Relaxed crystal structures

NbSbO5 (P-1), relaxed in HSE06:
{"group": "P-1", "cell": {"a": 4.84, "b": 5.471, "c": 6.879, "alpha": 102.37, "beta": 110.43, "gamma": 90.65}, "sites": [["Nb", "2i", 0.1315, 0.218, 0.2403], ["Sb", "2i", 0.3959, 0.2827, 0.7969], ["O", "2i", 0.1103, 0.2528, 0.5093], ["O", "2i", 0.1355, 0.1182, 0.9054], ["O", "2i", 0.2806, 0.6233, 0.9069], ["O", "2i", 0.3242, 0.525, 0.2765], ["O", "2i", 0.4558, 0.0314, 0.2871]]}

NbAsO5 (P-1), relaxed in HSE06:
{"group": "P-1", "cell": {"a": 4.663, "b": 5.223, "c": 6.591, "alpha": 102.7, "beta": 109.05, "gamma": 90.87}, "sites": [["Nb", "2i", 0.1291, 0.2184, 0.2489], ["As", "2i", 0.4056, 0.289, 0.8047], ["O", "2i", 0.1277, 0.2615, 0.537], ["O", "2i", 0.1482, 0.1287, 0.9038], ["O", "2i", 0.2925, 0.6194, 0.9114], ["O", "2i", 0.3333, 0.5344, 0.2792], ["O", "2i", 0.4559, 0.0133, 0.2804]]}

NbSbO5 (C2), relaxed in HSE06:
{"group": "C2", "cell": {"a": 12.728, "b": 4.827, "c": 5.503, "beta": 103.4}, "sites": [["Nb", "4c", 0.1351, 0.244, 0.0229], ["Sb", "4c", 0.8571, 0.7356, 0.4655], ["O", "2a", 0, 0.0729, 0], ["O", "2b", 0, 0.8902, 0.5], ["O", "4c", 0.3921, 0.0382, 0.7783], ["O", "4c", 0.608, 0.9157, 0.7221], ["O", "4c", 0.2978, 0.4029, 0.1304], ["O", "4c", 0.7053, 0.5488, 0.3759]]}

NbSbO5 (P21/c), relaxed in HSE06:
{"group": "P2_1/n", "cell": {"a": 12.888, "b": 4.823, "c": 5.47, "beta": 102.88}, "sites": [["Nb", "4e", 0.1292, 0.2552, 0.2715], ["Sb", "4e", 0.6489, 0.7497, 0.2909], ["O", "4e", -0.0048, 0.1036, 0.2506], ["O", "4e", 0.3888, 0.057, 0.0244], ["O", "4e", 0.8922, 0.5662, 0.0281], ["O", "4e", 0.2988, 0.4246, 0.3776], ["O", "4e", 0.7955, 0.9321, 0.3763]]}

NbSbO5 (Cmcm), relaxed in HSE06:
{"group": "Cmcm", "cell": {"a": 3.847, "b": 12.976, "c": 7.607}, "sites": [["Nb", "4c", 0, 0.141, 0.25], ["Sb", "4c", 0, 0.8491, 0.25], ["O", "4c", 0, 0.3149, 0.25], ["O", "4c", 0, 0.6891, 0.25], ["O", "4c", 0, 0.9991, 0.25], ["O", "8f", 0, 0.1479, 0.0017]]}

NbSbO5 (C2/m), relaxed in HSE06:
{"group": "C2/m", "cell": {"a": 7.745, "b": 7.597, "c": 6.778, "beta": 107.47}, "sites": [["Nb", "4i", 0.8251, 0, 0.2784], ["Sb", "4i", 0.3225, 0, 0.3073], ["O", "4i", 0.7505, 0, -0.0055], ["O", "4i", 0.9116, 0, 0.6327], ["O", "4i", 0.4067, 0, 0.625], ["O", "8j", 0.8199, 0.2487, 0.2974]]}

NbSbO5 (Imma), relaxed in HSE06:
{"group": "Imma", "cell": {"a": 3.865, "b": 7.606, "c": 12.901}, "sites": [["Nb", "4e", 0, 0.25, 0.1455], ["Sb", "4e", 0, 0.25, 0.852], ["O", "4e", 0, 0.25, 1.0008], ["O", "4e", 0, 0.25, 0.3154], ["O", "4e", 0, 0.25, 0.6882], ["O", "8h", 0, -0.0005, 0.1495]]}
